Relaxed point defects in ScInO3 (Ibca)

Each is one defect in a periodic cell, named by the atoms that it adds and removes. Nearby atoms may have rearranged, and its site needn't be the most stable one. Unless it was free, the lattice is the bulk crystal's, which may come from another functional.

In in place of one O atom (In17O47Sc16, charge +5), loosely relaxed in r2SCAN:
80
Lattice="0 0 -9.9904 0 10.0201 0 10.0207 0 0" pbc="T T T"
In 7.497 5.389 -9.977
In 5.05 2.561 -9.747
In 10.013 7.543 -9.646
O 3.599 1.079 -9.074
O 6.564 3.817 -8.884
O 1.547 6.232 -8.886
O 8.479 8.824 -8.868
O 8.969 1.532 -8.825
O 1.115 3.5 -8.758
O 6.097 6.543 -8.772
O 3.943 8.455 -8.808
O 6.194 1.072 -8.459
O 3.827 3.872 -8.449
O 1.229 8.957 -8.417
O 8.802 6.014 -8.321
Sc 2.571 2.276 -7.98
Sc 7.446 2.386 -7.673
Sc 0.345 5.099 -7.572
Sc 2.541 7.515 -7.573
Sc 4.707 9.933 -7.593
Sc 5.39 5 -7.51
Sc 7.532 7.52 -7.514
Sc 9.718 10.017 -7.531
O 1.278 1.162 -6.624
O 3.843 6.083 -6.598
O 6.19 8.906 -6.649
O 8.321 1.069 -6.299
O 3.755 1.768 -6.264
O 6.383 3.475 -6.201
O 1.125 6.516 -6.231
O 8.965 8.47 -6.241
O 3.505 8.83 -6.196
O 6.574 6.211 -6.136
O 9.973 3.757 -6.047
In 1.699 2.87 -5.404
In 5.044 7.522 -5.369
In 2.582 0.193 -5.01
In 7.462 9.562 -5.037
In 2.547 5.698 -4.93
In 9.085 2.1 -4.78
In 5.097 2.482 -4.753
In 7.342 4.84 -4.802
In 10 7.54 -4.669
O 3.09 3.785 -4.201
O 6.826 1.313 -3.954
O 1.56 8.859 -3.862
O 0.953 1.615 -3.847
O 8.448 6.288 -3.83
O 6.074 8.522 -3.8
O 3.976 6.625 -3.738
O 8.683 3.653 -3.606
O 3.858 1.164 -3.502
O 5.956 3.921 -3.419
O 1.164 6.189 -3.374
O 8.838 8.987 -3.43
Sc 5.351 0 -2.517
Sc 7.535 7.581 -2.474
Sc 0.314 10.005 -2.471
Sc 2.509 2.498 -2.403
Sc 4.659 5.141 -2.438
Sc 9.672 5.1 -2.431
Sc 2.491 7.569 -2.448
Sc 7.37 2.624 -2.316
O 8.828 1.179 -1.659
O 1.176 3.936 -1.604
O 6.197 6.116 -1.615
O 3.847 8.965 -1.64
O 3.907 3.514 -1.306
O 6.051 1.514 -1.24
O 8.909 6.601 -1.173
O 1.053 8.497 -1.232
O 1.575 1.208 -1.14
O 3.432 6.263 -1.103
O 6.568 8.854 -1.146
O 8.446 3.873 -1.049
In 10.004 2.551 -0.371
In 5.045 7.535 -0.35
In 7.568 0.309 -0.061
In 2.504 9.619 -0.083
In 2.498 4.729 -0.03

In in place of one O atom (In17O47Sc16, charge -1), loosely relaxed in r2SCAN:
80
Lattice="0 0 -9.9904 0 10.0201 0 10.0207 0 0" pbc="T T T"
In 2.529 4.641 -9.915
In 10.01 7.488 -9.696
In 5.103 2.505 -9.643
O 3.559 1.104 -9.029
O 6.611 3.834 -8.87
O 1.55 6.174 -8.873
O 3.895 8.455 -8.878
O 8.438 8.79 -8.896
O 8.956 1.51 -8.779
O 6.117 6.549 -8.808
O 1.115 3.439 -8.59
O 1.14 8.929 -8.523
O 6.276 1.08 -8.437
O 8.863 6.08 -8.433
O 3.846 3.814 -8.344
Sc 2.551 2.176 -7.69
Sc 2.499 7.593 -7.596
Sc 4.783 9.894 -7.627
Sc 7.59 2.536 -7.509
Sc 5.344 4.989 -7.494
Sc 0.335 5.082 -7.471
Sc 7.533 7.472 -7.515
Sc 9.666 9.981 -7.516
O 3.94 6.308 -6.844
O 1.253 0.878 -6.705
O 8.866 3.99 -6.613
O 6.246 8.897 -6.634
O 4.104 1.214 -6.383
O 6.213 3.444 -6.268
O 0.938 6.814 -6.339
O 8.866 8.515 -6.211
O 8.516 1.232 -6.122
O 6.593 6.176 -6.14
O 3.401 8.739 -6.115
In 5.061 7.542 -5.394
In 0.039 2.524 -5.318
In 2.555 3.495 -5.325
In 2.456 5.96 -5.07
In 2.532 0.317 -5.011
In 7.495 4.659 -4.989
In 7.508 9.739 -5.021
In 4.992 2.467 -4.826
In 9.925 7.595 -4.624
O 6.547 1.223 -3.925
O 8.4 6.204 -3.875
O 1.566 8.826 -3.888
O 8.864 3.47 -3.769
O 3.958 6.689 -3.761
O 6.107 8.517 -3.826
O 1.044 1.452 -3.678
O 6.052 3.914 -3.45
O 3.822 1.122 -3.384
O 8.787 8.964 -3.386
O 2.959 4.065 -3.33
O 1.062 6.255 -3.333
Sc 0.301 0.013 -2.479
Sc 5.351 0.019 -2.532
Sc 7.45 2.535 -2.521
Sc 4.544 4.984 -2.498
Sc 9.666 5.005 -2.501
Sc 2.475 7.54 -2.469
Sc 7.462 7.502 -2.525
Sc 2.502 2.439 -2.345
O 8.8 1.133 -1.602
O 6.148 6.098 -1.632
O 3.829 8.942 -1.641
O 1.085 3.938 -1.414
O 6.092 1.522 -1.253
O 1.06 8.47 -1.25
O 8.894 6.551 -1.241
O 6.556 8.824 -1.154
O 3.942 3.448 -1.106
O 8.379 3.828 -1.148
O 3.404 6.201 -1.103
O 1.469 1.194 -1.013
In 5.005 7.486 -0.388
In 9.962 2.554 -0.278
In 2.489 9.646 -0.077
In 7.537 0.313 -0.045
In 7.483 5.362 -0.036

In in place of one O atom (In17O47Sc16, charge -3), loosely relaxed in r2SCAN:
80
Lattice="0 0 -9.9904 0 10.0201 0 10.0207 0 0" pbc="T T T"
In 4.972 2.462 -9.698
In 10.005 7.498 -9.701
O 3.437 1.109 -8.937
O 6.543 3.753 -8.937
O 1.5 6.193 -8.903
O 3.799 8.321 -8.944
O 8.464 8.766 -8.897
O 8.945 1.491 -8.759
O 1.043 3.516 -8.788
O 6.083 6.514 -8.807
O 6.241 0.946 -8.55
O 3.776 3.932 -8.478
O 8.826 6.026 -8.452
O 1.153 8.908 -8.443
Sc 4.792 9.746 -7.786
Sc 2.382 2.442 -7.611
Sc 7.491 2.446 -7.504
Sc 0.321 4.981 -7.489
Sc 5.333 4.968 -7.531
Sc 7.566 7.415 -7.497
Sc 2.448 7.475 -7.532
Sc 9.667 9.982 -7.494
O 6.204 8.737 -6.786
O 1.155 1.081 -6.676
O 8.881 3.867 -6.596
O 3.796 6.037 -6.628
O 3.485 8.732 -6.354
In 4.754 1.903 -6.254
O 6.286 3.629 -6.348
O 1.543 3.806 -6.157
O 1.041 6.541 -6.233
O 8.87 8.486 -6.223
O 8.501 1.184 -6.127
O 6.566 6.193 -6.115
In 4.98 7.502 -5.406
In 0.044 2.468 -5.334
In 7.257 9.817 -5.149
In 2.737 0.327 -5.006
In 7.517 4.649 -4.989
In 2.498 5.3 -5.04
In 9.979 7.556 -4.687
O 1.538 8.842 -3.952
In 4.916 2.509 -3.874
O 8.435 6.202 -3.902
O 6.088 8.448 -3.853
O 8.958 3.493 -3.782
O 3.89 6.576 -3.846
O 1.036 1.583 -3.7
O 6.79 1.085 -3.576
O 3.209 3.982 -3.599
O 1.134 6.112 -3.447
O 8.816 8.948 -3.426
O 6.256 4.023 -3.211
Sc 0.33 0.008 -2.574
Sc 2.476 7.535 -2.603
Sc 7.522 7.557 -2.592
O 3.882 1.276 -2.493
Sc 9.663 5.041 -2.514
Sc 4.583 5.101 -2.462
Sc 2.368 2.544 -2.373
Sc 7.604 2.504 -2.435
Sc 5.405 10 -2.423
O 3.842 8.828 -1.674
O 8.889 1.088 -1.569
O 6.173 6.153 -1.618
O 1.109 3.983 -1.513
O 8.892 6.561 -1.255
O 1.07 8.469 -1.282
O 6.198 1.594 -1.169
O 3.946 3.593 -1.172
O 3.36 6.244 -1.189
O 1.451 1.188 -1.051
O 8.491 3.846 -1.094
O 6.584 8.809 -1.15
In 5.003 7.467 -0.406
In 9.981 2.516 -0.285
In 7.586 0.291 -0.054
In 2.486 9.649 -0.104
In 2.493 4.721 -0.01
In 7.468 5.326 -0.032

In in place of one O atom (In17O47Sc16, charge +2, atomic moments summing to 0.8 μB), loosely relaxed in r2SCAN:
80
Lattice="0 0 -9.9904 0 10.0201 0 10.0207 0 0" pbc="T T T"
In 7.542 5.33 -9.972
In 2.536 9.658 -9.948
In 5.087 2.423 -9.663
In 9.947 7.617 -9.581
In 3.243 4.602 -9.189
O 3.486 1.217 -8.827
O 8.985 1.557 -8.762
O 1.246 3.462 -8.78
O 6.557 3.809 -8.829
O 1.714 6.16 -8.765
O 8.434 8.859 -8.8
O 6.168 6.556 -8.732
O 3.945 8.483 -8.737
O 6.236 1.061 -8.39
O 8.911 6.106 -8.379
O 1.185 8.913 -8.358
Sc 7.557 2.48 -7.484
Sc 0.4 4.977 -7.47
Sc 4.716 10.004 -7.455
Sc 9.66 10.01 -7.454
Sc 2.413 2.327 -7.42
Sc 5.523 5.059 -7.404
Sc 2.528 7.537 -7.408
Sc 7.562 7.515 -7.439
O 8.878 3.895 -6.591
O 3.883 6.042 -6.582
O 6.222 8.907 -6.56
O 1.18 1.019 -6.547
O 3.935 1.53 -6.196
O 6.107 3.437 -6.204
O 8.976 8.458 -6.178
O 8.466 1.168 -6.117
O 1.604 3.761 -6.107
O 6.626 6.2 -6.088
O 1.134 6.503 -6.134
O 3.485 8.816 -6.07
In 0.015 2.462 -5.311
In 5.043 7.496 -5.315
In 2.551 0.332 -4.95
In 7.5 4.614 -5.01
In 7.55 9.657 -4.969
In 2.526 5.293 -4.949
In 5.014 2.488 -4.629
In 0.016 7.48 -4.608
O 6.588 1.156 -3.868
O 8.429 6.165 -3.898
O 1.596 8.815 -3.869
O 1.11 1.492 -3.768
O 8.848 3.364 -3.832
O 3.457 3.791 -3.81
O 3.946 6.522 -3.764
O 6.111 8.454 -3.758
O 3.864 1.054 -3.377
O 6.194 3.893 -3.38
O 8.871 8.89 -3.375
O 1.183 6.085 -3.267
Sc 9.443 4.882 -2.629
Sc 2.685 7.69 -2.615
Sc 7.503 2.431 -2.491
Sc 7.507 7.505 -2.488
Sc 0.366 10.005 -2.476
Sc 5.412 10.006 -2.497
Sc 2.546 2.46 -2.438
Sc 4.683 4.954 -2.446
O 1.033 3.756 -1.834
O 8.877 1.071 -1.58
O 6.184 6.089 -1.554
O 3.901 8.933 -1.556
O 6.128 1.499 -1.216
O 8.925 6.54 -1.211
O 1.169 8.4 -1.192
O 1.592 1.13 -1.093
O 3.922 3.444 -1.146
O 8.414 3.787 -1.141
O 3.465 6.169 -1.065
O 6.631 8.816 -1.11
In 1.409 5.7 -1.002
In 0.06 2.502 -0.327
In 5.076 7.529 -0.288
In 7.566 0.338 -0.001

In in place of one O atom (In17O47Sc16, charge +4, atomic moments summing to 0.7 μB), loosely relaxed in r2SCAN:
80
Lattice="0 0 -9.9904 0 10.0201 0 10.0207 0 0" pbc="T T T"
In 0.004 7.586 -9.669
In 5.073 2.559 -9.632
O 3.515 1.187 -8.944
O 6.66 3.839 -8.87
O 1.579 6.271 -8.932
O 8.491 8.881 -8.878
O 8.98 1.558 -8.81
O 6.103 6.553 -8.824
O 3.949 8.476 -8.805
O 1.147 3.524 -8.7
O 8.833 6.143 -8.483
O 6.242 1.12 -8.38
O 3.873 3.935 -8.422
O 1.217 8.996 -8.379
Sc 2.637 2.418 -7.683
Sc 0.301 5.157 -7.67
Sc 7.519 7.51 -7.582
Sc 4.683 0.001 -7.548
Sc 9.72 0.045 -7.494
Sc 7.58 2.519 -7.499
Sc 5.413 5.018 -7.511
Sc 2.544 7.531 -7.544
O 6.127 8.84 -6.733
O 1.217 1.303 -6.594
O 8.993 3.966 -6.601
O 3.826 6.071 -6.62
O 3.951 1.561 -6.274
O 8.953 8.452 -6.271
O 6.2 3.478 -6.221
O 6.61 6.217 -6.165
O 1.099 6.45 -6.242
O 3.432 8.842 -6.158
O 8.476 1.152 -6.038
In 0.507 3.016 -5.46
In 4.981 7.476 -5.396
In 7.353 9.498 -5.209
In 2.537 0.361 -5.029
In 7.565 4.722 -5.028
In 2.523 5.401 -5.006
In 5.042 2.528 -4.722
In 0.035 7.553 -4.699
O 3.375 3.8 -3.975
In 8.876 1.329 -3.925
O 8.5 6.248 -3.889
O 6.087 8.488 -3.852
O 6.714 1.237 -3.844
O 1.022 1.578 -3.83
O 8.963 3.471 -3.829
O 3.935 6.553 -3.816
O 1.603 8.872 -3.847
O 3.879 1.135 -3.459
O 8.888 9.133 -3.506
O 6.157 3.974 -3.448
O 1.204 6.155 -3.424
Sc 5.386 0.005 -2.527
Sc 2.565 2.527 -2.476
Sc 4.65 5.068 -2.532
Sc 9.724 5.095 -2.489
Sc 2.586 7.507 -2.523
Sc 7.527 7.54 -2.532
Sc 0.537 9.893 -2.353
Sc 7.259 2.781 -2.249
O 8.888 1.211 -1.719
O 6.214 6.135 -1.672
O 1.209 3.936 -1.579
O 3.878 8.956 -1.633
O 3.976 3.485 -1.26
O 8.956 6.63 -1.26
O 6.088 1.55 -1.186
O 3.491 6.219 -1.159
O 1.189 8.423 -1.19
O 6.627 8.869 -1.182
O 1.613 1.183 -1.132
O 8.49 3.903 -1.122
In 5.05 7.545 -0.379
In 0.05 2.554 -0.344
In 7.54 0.356 -0.012
In 2.553 4.723 -0.017
In 7.505 5.414 -0.046
In 2.576 9.657 -0.01

In in place of one O atom (In17O47Sc16, charge -2, atomic moments summing to 0.6 μB), loosely relaxed in r2SCAN:
80
Lattice="0 0 -9.9904 0 10.0201 0 10.0207 0 0" pbc="T T T"
In 4.971 2.462 -9.69
In 10.016 7.498 -9.688
O 3.435 1.095 -8.933
O 6.534 3.78 -8.946
O 1.521 6.195 -8.88
O 3.806 8.31 -8.923
O 8.462 8.776 -8.898
O 8.923 1.52 -8.772
O 1.029 3.518 -8.799
O 6.101 6.556 -8.799
O 6.239 0.961 -8.559
O 3.781 3.913 -8.444
O 8.831 6.049 -8.431
O 1.15 8.915 -8.429
Sc 4.806 9.731 -7.801
Sc 2.337 2.434 -7.646
Sc 5.336 5.021 -7.552
Sc 7.484 2.487 -7.524
Sc 0.328 4.993 -7.484
Sc 2.455 7.5 -7.506
Sc 7.561 7.453 -7.492
Sc 9.631 9.991 -7.515
O 1.081 1.109 -6.703
O 6.248 8.842 -6.687
O 8.856 3.879 -6.604
O 3.803 6.058 -6.618
In 4.73 1.917 -6.298
O 6.221 3.659 -6.347
O 3.515 8.78 -6.315
O 1.552 3.793 -6.162
O 1.061 6.533 -6.221
O 8.924 8.472 -6.217
O 8.424 1.185 -6.137
O 6.571 6.229 -6.122
In 4.99 7.515 -5.387
In -0.001 2.483 -5.348
In 2.616 0.395 -5.059
In 7.492 4.663 -4.995
In 2.503 5.297 -5.037
In 7.44 9.709 -5.04
In 10.016 7.53 -4.67
In 4.953 2.476 -3.893
O 8.434 6.201 -3.9
O 1.569 8.854 -3.948
O 8.937 3.497 -3.794
O 3.901 6.568 -3.836
O 6.088 8.455 -3.825
O 1.002 1.583 -3.714
O 6.783 1.058 -3.615
O 3.25 3.943 -3.644
O 1.148 6.104 -3.438
O 8.838 8.92 -3.419
O 6.252 4.006 -3.22
Sc 0.347 0.004 -2.557
O 3.852 1.206 -2.611
Sc 2.49 7.53 -2.592
Sc 7.516 7.521 -2.559
Sc 7.602 2.494 -2.45
Sc 9.662 5.031 -2.515
Sc 4.585 5.078 -2.466
Sc 2.375 2.53 -2.395
Sc 5.415 9.985 -2.401
O 8.882 1.077 -1.583
O 6.174 6.13 -1.611
O 3.85 8.819 -1.65
O 1.115 3.976 -1.524
O 1.075 8.458 -1.276
O 6.173 1.589 -1.194
O 3.923 3.551 -1.178
O 3.369 6.22 -1.183
O 8.906 6.556 -1.245
O 1.46 1.185 -1.06
O 8.48 3.839 -1.109
O 6.594 8.795 -1.134
In 5.002 7.456 -0.404
In 9.978 2.514 -0.308
In 7.582 0.297 -0.06
In 2.48 9.639 -0.094
In 2.495 4.71 -0.001
In 7.487 5.335 -0.025
